Relaxed structures: amorphous Si81Ca19 oxynitride with 17% N

A learned potential made each cell by melting and quenching, and DFT then relaxed it at 0 K.

A cell of the glass, with its volume free (Ca7N10O50Si29), relaxed in r2SCAN+rVV10:
96
Lattice="10.6872 0 0 0 10.6872 0 0 0 10.6872" pbc="T T T"
O 0.882 6.025 0.218
O 8.941 7.431 0.313
N 3.449 5.676 0.486
N 3.921 8.688 0.467
Si 8.155 8.843 0.532
O 6.59 8.296 0.554
Si 0.586 0.257 0.655
Si 5.185 1.714 0.658
O 6.793 2.039 0.689
O 2.292 0.357 0.786
Si 1.983 4.867 0.933
O 0.008 1.701 0.995
N 8.603 4.157 1.081
Si 7.237 3.331 1.632
O 5.874 4.228 1.643
O 0.19 9.747 1.576
Si 4.459 5.109 1.767
Ca 10.628 7.672 1.876
O 0.74 4.459 2.013
Ca 7.322 6.499 2.012
O 4.575 1.583 2.187
Ca 1.824 2.19 2.337
O 3.1 4.267 2.307
Si 9.788 4.385 2.285
O 8.253 8.888 2.259
O 5.133 6.42 2.365
Ca 3.865 8.085 2.911
O 6.43 10.653 3.089
O 7.463 2.745 3.166
N 9.436 5.781 3.251
O 9.975 3.153 3.395
Si 7.885 9.992 3.388
Si 5.126 0.804 3.497
O 1.685 7.06 3.505
N 9.057 0.52 3.581
Si 8.786 2.162 3.951
O 4.007 10.406 3.999
O 0.084 9.055 4.165
N 1.054 1.009 4.324
Si 10.452 10.663 4.487
O 4.9 4.606 4.573
Ca 1.048 4.966 4.598
O 7.161 5.964 4.636
O 5.255 1.89 4.663
Si 8.702 5.511 4.73
Si 1.252 8.058 4.683
O 4.805 7.316 4.793
O 7.795 9.15 4.787
O 2.856 3.014 5.035
Si 5.553 6.016 5.211
Si 4.512 3.2 5.274
O 2.498 8.863 5.268
Si 1.754 1.832 5.589
O 8.771 2.37 5.567
Si 3.523 10.064 5.554
O 0.627 7.11 5.885
N 9.551 4.878 5.964
O 9.744 10.481 6.007
Si 8.442 9.531 6.233
O 0.655 2.861 6.292
N 2.791 0.688 6.406
O 4.809 9.574 6.401
Si 9.719 3.289 6.596
O 5.032 3.225 6.785
O 5.668 5.745 6.811
O 8.991 8.111 6.883
O 7.304 10.22 7.15
Si 10.526 7.705 7.197
O 0.675 9.045 7.59
Si 5.755 10.08 7.637
Si 5.477 4.447 7.806
Si 3.4 0.816 8.003
O 5.039 0.808 8.009
O 9.434 3.13 8.167
O 10.613 6.642 8.449
O 2.801 2.197 8.553
O 6.76 4.246 8.708
N 3.999 4.61 8.701
O 2.533 6.756 8.867
O 5.731 9.135 8.912
Si 1.209 9.68 8.976
N 2.824 10.206 8.972
Ca 8.665 5.072 9.261
Si 3.255 3.355 9.56
Si 3.831 6.044 9.575
O 5.233 6.818 9.589
Si 1.109 6.925 9.59
O 0.301 0.15 9.667
Ca 9.029 1.575 9.953
O 1.011 8.458 10.053
Si 5.301 8.313 10.259
O 1.93 3.656 10.483
O 8.375 10.21 10.491
O 4.829 0.365 10.606
O 4.351 2.863 10.643
Si 3.435 10.174 10.627

A cell of the glass, with its volume free (Ca7N10O50Si29), relaxed in r2SCAN+rVV10:
96
Lattice="11.0163 0 0 0 11.0163 0 0 0 11.0163" pbc="T T T"
O 2.183 0.281 0.02
Si 9.705 3.513 0.069
N 8.136 4.019 0.099
O 9.523 1.84 0.214
O 4.257 9.703 0.291
Si 0.313 8.332 0.379
O 1.911 5.348 0.795
O 7.39 6.776 0.803
Si 5.36 10.814 0.817
O 1.746 2.676 1.012
N 1.763 8.809 1.025
Si 1.599 1.097 1.282
O 10.622 4.071 1.321
Si 9.567 1.018 1.605
Si 1.217 4.119 1.569
O 10.233 8.108 1.569
O 4.705 0.999 1.716
O 8.634 10.726 1.666
O 0.114 0.591 1.806
O 6.147 9.881 1.899
Si 7.517 7.089 2.394
O 2.355 0.719 2.683
Si 7.526 10.101 2.7
O 9.045 1.957 2.816
O 8.914 6.336 2.935
O 7.933 8.561 2.941
O 0.582 6.545 3.028
Si 10.211 7.394 3.017
Si 3.905 1.049 3.118
O 6.134 6.708 3.108
O 1.543 4.209 3.169
Ca 0.998 9.757 3.438
O 4.053 2.477 3.832
N 6.75 2.982 3.771
Si 7.839 1.763 3.934
N 7.456 0.077 4.103
Si 1.165 5.487 4.093
O 4.251 10.816 4.092
Ca 8.553 4.539 4.261
O 10.28 8.389 4.267
O 4.961 4.926 4.437
Si 5.295 3.343 4.478
Si 5.824 6.291 4.708
O 2.698 8.678 4.704
O 2.35 6.072 5.001
O 10.908 5.15 5.066
Si 3.302 10.157 5.247
O 8.731 2.249 5.257
O 7.307 6.104 5.327
N 4.797 7.299 5.648
Si 3.097 7.356 5.649
O 1.994 10.991 5.585
Si 7.257 10.609 5.795
O 5.23 3.064 6.114
Ca 8.828 7.823 6.11
N 6.856 9.068 6.177
O 8.865 10.745 6.316
O 6.35 0.739 6.546
O 4.216 9.847 6.534
O 9.193 4.346 6.627
Si 10.671 5.101 6.718
Si 8.842 2.803 6.756
Si 5.371 8.591 6.77
Si 5.958 2.165 7.231
O 2.585 7.609 7.191
O 0.672 3.995 7.281
O 9.973 1.888 7.469
N 10.464 6.535 7.455
Si 9.638 0.33 7.574
O 7.5 2.692 7.641
Ca 2.173 0.213 7.894
O 10.926 10.425 8.04
N 5.031 8.167 8.358
O 5.226 2.387 8.628
Si 3.38 7.949 8.63
O 1.669 2.09 8.795
Si 0.945 3.477 8.814
O 9.349 8.41 8.801
O 8.83 0.003 8.997
Ca 4.357 4.575 9.035
Si 10.054 6.897 9.023
O 2.604 9.349 9.305
Si 9.928 9.813 9.282
O 1.926 4.685 9.37
O 8.754 6.151 9.644
O 10.585 3.66 9.708
N 3.269 6.797 9.867
Ca 7.23 2.052 9.991
O 6.136 5.501 9.981
N 0.344 7.021 10.213
Si 1.834 6.061 10.317
Si 7.619 5.512 10.622
Ca 5.451 7.626 10.555
O 6.283 0.321 10.698
O 10.647 9.685 10.672
Si 2.652 9.7 10.956

A cell of the glass, with its volume free (Ca7N10O50Si29), relaxed in r2SCAN+rVV10:
96
Lattice="10.7682 0 0 0 10.7682 0 0 0 10.7682" pbc="T T T"
N 0.297 0.174 0.084
Si 10.529 6.664 0.195
O 0.799 7.918 0.192
Si 7.491 9.025 0.243
O 2.749 4.368 0.341
O 9.225 2.375 0.419
Si 2.377 8.239 0.356
Ca 5.481 0.641 0.467
Si 1.204 3.924 0.552
O 0.328 5.244 0.589
Si 3.729 5.645 0.648
Si 10.734 1.811 0.804
O 8.901 9.54 0.814
O 5.013 2.876 0.863
N 6.315 8.971 1.366
Si 10.242 10.192 1.385
O 9.502 6.917 1.48
N 0.856 2.937 1.88
O 2.68 8.537 1.887
Ca 8.007 4.535 2.112
O 10.124 0.834 2.184
O 3.938 5.801 2.237
Si 4.854 2.837 2.545
O 10.696 9.102 2.512
O 6.754 6.523 2.768
Si 9.743 7.813 2.844
Si 6.597 8.305 2.898
N 5.36 1.29 2.961
O 3.326 3.144 3.042
O 5.773 4.183 2.955
Si 5.288 5.836 3.203
Si 1.726 3.426 3.278
O 1.556 5.082 3.347
O 4.909 7.697 3.343
Si 3.413 8.373 3.292
O 8.326 8.301 3.477
O 3.761 9.89 3.729
O 8.367 3.026 3.923
O 10.576 6.971 3.944
O 6.4 9.642 3.986
Si 5.166 10.761 3.972
O 2.458 7.429 4.22
Ca 10.03 1.479 4.285
Si 1.251 6.314 4.34
N 1.043 2.766 4.629
N 5.166 5.707 4.94
Si 8.032 3.437 5.412
O 7.984 5.102 5.569
O 4.899 0.181 5.655
Ca 8.642 9.33 5.841
O 10.76 10.559 5.831
O 1.088 5.828 5.88
Si 6.39 5.08 5.98
O 2.498 9.49 6.043
Si 1.666 2.666 6.125
O 6.447 3.401 6.084
Si 4.651 6.698 6.215
O 4.928 8.313 6.156
Si 4.066 9.711 6.338
O 2.381 1.212 6.378
O 8.954 2.47 6.353
O 2.716 3.845 6.614
Si 1.422 10.618 6.564
O 3.287 6.468 6.97
Si 2.083 5.363 7.097
O 5.912 6.11 7.193
O 7.268 10.477 7.337
O 0.559 2.633 7.357
O 8.386 7.789 7.424
Ca 5.459 1.865 7.657
Si 9.797 2.371 7.794
O 4.168 9.883 7.974
Ca 6.28 8.422 8.214
N 1.434 10.492 8.301
N 9.557 0.792 8.475
O 1.632 5.148 8.569
Si 7.838 0.41 8.696
O 9.216 3.495 8.777
Si 9.046 7.77 8.874
Ca 2.723 3.171 9.01
O 4.967 3.531 9.031
Si 2.998 10.493 9.035
O 9.96 9.099 9.06
Si 10.736 10.534 9.201
N 7.149 1.806 9.271
O 3.712 1.085 9.472
O 9.883 6.544 9.497
O 7.089 10.125 9.829
O 7.755 7.789 9.941
Si 8.213 2.95 9.991
O 0.826 2.734 10.267
O 2.974 9.466 10.283
Si 5.698 3.93 10.419
N 7.32 4.112 10.742
O 3.14 6.924 10.662
O 5.144 5.433 10.753

A cell of the glass, with its volume free (Ca7N12O53Si32), relaxed in r2SCAN+rVV10:
104
Lattice="11.1919 0 0 0 11.1919 0 0 0 11.1919" pbc="T T T"
O 10.928 4.259 0.158
Ca 4.281 8.441 0.171
Si 2.515 0.742 0.394
Si 9.558 3.414 0.361
Si 9.737 0.331 0.467
N 4.091 1.306 0.743
O 10.059 1.914 0.655
Si 4.129 3.038 0.65
Si 5.492 0.295 0.908
Si 6.876 2.741 1.001
O 10.67 7.068 1.235
O 8.288 3.544 1.416
N 5.493 3.707 1.427
O 5.307 9.968 1.414
O 2.788 3.49 1.478
N 6.759 1.184 1.583
O 1.729 0.493 1.796
O 9.356 10.752 1.8
Ca 7.545 9.371 2.072
O 4.716 6.294 2.588
Si 10.297 7.522 2.749
Si 5.358 4.661 2.83
O 8.715 7.633 2.957
Si 2.478 3.584 3.059
O 0.081 8.766 3.101
O 1.215 4.56 3.247
Ca 8.528 0.996 3.333
Si 2.081 0.584 3.375
O 6.688 4.694 3.649
O 2.169 2.16 3.767
N 3.835 4.356 3.812
O 10.704 6.327 3.833
O 3.56 11.169 3.802
Si 3.75 6.098 3.921
O 7.249 10.49 3.999
O 10.356 1.67 4.233
Ca 8.434 5.739 4.339
N 2.261 6.806 4.327
O 1.081 10.862 4.252
Si 0.9 5.657 4.415
Si 0.079 9.613 4.494
O 9.858 9.784 5.147
O 6.35 8.317 5.174
O 4.567 6.412 5.294
Si 6.709 9.91 5.346
Si 3.793 10.711 5.345
O 3.324 9.156 5.506
Si 2.287 7.918 5.677
O 0.811 8.603 5.681
Si 10.325 1.869 5.79
O 5.336 10.677 5.854
N 0.893 5.078 5.97
O 9.936 3.412 6.107
Si 5.766 7.113 6.072
O 3.049 0.637 6.271
O 6.941 6.043 6.253
Ca 3.109 4.284 6.408
O 9.073 1.035 6.474
O 0.522 1.474 6.615
N 9.489 5.963 6.629
O 7.624 9.93 6.722
Si 10.645 4.721 6.778
Ca 9.959 8.332 6.853
O 2.639 7.207 7.13
Si 1.912 1.141 7.321
Si 8.054 5.712 7.424
O 5.218 7.666 7.503
Si 8.62 11.07 7.487
O 4.593 4.714 7.851
O 2.462 2.543 8.044
O 7.656 4.227 8.001
Si 3.743 7.554 8.301
N 9.767 10.189 8.269
O 7.361 0.555 8.392
O 10.8 4.281 8.364
O 1.87 0.019 8.452
O 7.857 6.891 8.573
Ca 5.97 9.664 8.637
N 3.617 9.054 9.011
O 0.847 9.068 9.335
Si 4.696 4.99 9.411
Si 2.238 9.922 9.355
Si 2.472 3.097 9.624
Si 7.382 3.961 9.587
O 3.894 6.48 9.56
Si 10.579 9.796 9.646
O 1.65 4.484 9.705
Si 0.067 4.831 9.814
O 10.833 6.396 9.896
Si 7.182 0.924 9.975
N 6.306 5.255 10.047
Si 7.144 6.769 10.073
N 3.983 3.627 10.235
O 8.905 3.984 10.163
O 5.893 0.008 10.423
N 6.852 2.544 10.384
O 6.27 8.081 10.362
O 9.727 8.683 10.503
O 8.487 0.262 10.619
O 1.904 1.877 10.559
O 10.956 10.935 10.759
O 2.587 10.461 10.882
Si 9.922 7.17 11.001
O 8.393 6.609 11.132

A cell of the glass, with its volume free (Ca7N10O52Si30), relaxed in r2SCAN+rVV10:
99
Lattice="11.1275 0 0 0 11.1275 0 0 0 11.1275" pbc="T T T"
Si 2.955 0.512 0.102
O 8.861 2.074 0.149
Si 0.358 10.424 0.333
O 1.955 10.363 0.292
Si 8.851 6.48 0.555
O 8.586 8.104 0.773
Ca 10.265 3.917 0.862
O 10.966 0.71 0.973
O 5.392 4.858 1.109
O 2.375 7.256 1.116
Si 4.504 3.472 1.218
O 10.817 9.261 1.275
O 3.864 0.479 1.413
Si 9.449 1.126 1.369
O 8.642 10.827 1.356
Si 9.187 9.311 1.616
O 3.062 3.694 1.903
O 5.433 2.433 2.012
O 9.145 5.691 1.957
Ca 0.445 6.888 2.118
Ca 4.249 6.652 2.304
O 0.586 4.606 2.39
Si 4.865 1 2.628
O 9.405 2.112 2.612
O 6.1 0.005 2.942
Si 2.015 4.211 3.086
O 8.983 9.08 3.198
N 2.812 5.501 3.77
Ca 9.556 4.365 3.867
O 5.571 7.611 3.887
N 3.938 1.079 4.006
Ca 7.908 0.987 4.067
O 1.533 3.029 4.126
N 0.276 8.113 4.071
Ca 4.661 9.735 4.207
Si 10.115 9.083 4.36
O 10.523 10.68 4.647
O 2.988 8.047 4.652
O 6.908 5.511 4.839
O 7.971 3.125 4.855
O 5.309 3.409 4.929
Si 3.03 6.386 5.143
Si 4.44 2.038 5.242
Si 5.888 6.761 5.207
Si 1.438 8.209 5.258
Si 6.743 3.971 5.405
Si 1.673 2.685 5.704
O 10.216 5.553 5.687
O 9.338 8.699 5.762
O 4.483 6.191 5.854
O 0.904 1.279 6.013
O 1.43 9.688 6.006
Si 0.325 10.909 6.001
N 1.623 6.665 6.14
O 5.501 1.25 6.207
O 3.202 2.55 6.168
O 5.66 9.637 6.162
N 7.881 11.115 6.152
O 1.02 3.936 6.529
O 6.687 7.447 6.454
Si 0.449 5.469 6.56
Si 6.312 11.12 6.723
Si 8.859 9.946 6.797
Ca 8.757 6.705 6.938
O 6.854 4.235 7.044
N 10.386 10.615 7.319
Si 6.365 8.82 7.5
O 8.058 8.905 7.837
O 11.016 5.743 8.12
N 6.09 10.532 8.29
O 5.185 2.653 8.393
Si 6.395 3.711 8.492
O 5.517 7.935 8.568
Si 10.414 0.202 8.838
O 2.577 2.842 8.802
O 0.25 1.505 8.937
O 8.878 0.608 9.153
O 7.666 2.98 9.192
Si 3.993 2.321 9.419
O 5.89 4.924 9.421
Si 1.268 2.508 9.684
Si 0.259 5.543 9.713
N 3.98 0.656 9.845
O 3.083 8.381 9.763
Si 5.533 10.991 9.781
Si 4.721 8.298 9.91
Si 7.952 1.608 9.994
O 0.429 3.87 10.036
O 1.799 6.064 9.951
O 10.877 10.261 9.974
O 6.601 0.894 10.5
Si 2.813 7.065 10.725
O 5.329 9.605 10.653
O 4.279 3.148 10.787
N 10.212 6.062 10.762
Si 5.849 5.67 10.853
N 4.626 6.862 10.862
O 1.901 1.786 11.011
O 7.382 6.1 11.065

A cell of the glass, with its volume free (Ca7N10O50Si29), relaxed in r2SCAN+rVV10:
96
Lattice="10.8662 0 0 0 10.8662 0 0 0 10.8662" pbc="T T T"
Si 4.935 3.539 0.119
O 3.363 3.128 0.232
Si 2.19 4.351 0.248
O 8.518 6.448 0.325
O 2.014 10.509 0.375
Si 7.503 9.282 0.624
O 7.122 0.005 0.713
O 4.574 0.398 0.952
N 6.092 2.643 1.052
O 5.119 4.876 1.125
O 2.326 5.691 1.209
Si 6.048 0.966 1.44
O 1.43 3.398 1.541
O 1.134 8.037 1.652
Si 1.516 9.619 1.726
Si 8.223 6.768 1.87
N 7.778 8.388 2.017
O 9.874 3.923 2.155
Si 6.1 4.083 2.15
Si 1.864 6.702 2.359
O 0.324 10.482 2.358
N 7.461 5.144 2.537
O 2.901 9.806 2.572
Si 0.552 4.045 2.75
O 6.449 0.746 3.006
Ca 1.805 1.389 3.039
Si 8.666 4.069 3.224
N 0.751 5.706 3.229
O 9.308 6.945 3.18
O 3.062 7.345 3.234
Ca 9.452 9.412 3.432
O 5.447 3.518 3.509
O 8.138 2.611 3.612
O 5.338 8.721 3.556
Si 3.742 8.804 3.621
O 0.803 3.111 4.012
O 3.959 1.293 4.203
Si 7.391 1.31 4.234
Si 10.261 6.07 4.195
Ca 6.623 7.08 4.266
O 9.334 4.767 4.538
Si 4.869 2.586 4.746
N 8.281 0.043 4.902
N 3.493 9.518 5.135
O 1.671 0.863 5.21
Si 3.136 0.264 5.314
O 6.236 1.786 5.309
O 5.037 6.214 5.364
Ca 5.872 10.034 5.528
O 10.423 6.811 5.606
N 4.004 3.549 5.762
O 2.139 6.544 5.821
O 7.417 8.291 5.973
Ca 1.676 3.095 6.099
Si 4.798 4.924 6.276
O 10.506 9.926 6.314
Si 9.059 10.775 6.401
Si 0.828 6.567 6.643
Ca 3.755 7.731 6.643
O 3.854 0.718 6.762
O 9.375 1.435 6.936
O 6.283 4.552 6.975
O 0.713 5.091 7.459
O 3.949 5.571 7.547
Si 7.332 8.526 7.575
Si 0.575 9.442 7.588
O 0.691 7.832 7.674
O 2.101 9.994 7.703
N 8.278 10.026 7.801
N 5.682 8.748 7.94
Si 2.774 0.623 7.972
O 1.647 1.76 8.053
Si 8.926 2.147 8.312
O 7.381 2.569 8.376
O 9.935 3.378 8.495
Si 6.642 4.021 8.452
O 8.122 7.457 8.572
Si 0.028 4.625 8.877
O 10.773 10.045 8.952
Si 4.204 5.408 9.12
O 7.701 4.973 9.212
Si 9.176 10.303 9.237
O 3.518 0.673 9.422
N 5.217 4.019 9.385
O 10.122 5.937 9.354
O 9.262 1.086 9.544
Si 5.262 8.329 9.51
Si 8.556 6.275 9.576
O 4.897 6.757 9.631
O 2.792 5.204 9.795
Ca 0.773 1.574 10.082
O 0.843 3.934 10.117
O 3.98 9.104 10.203
O 6.435 8.53 10.582
O 8.865 9.454 10.558
Si 3.605 10.572 10.714
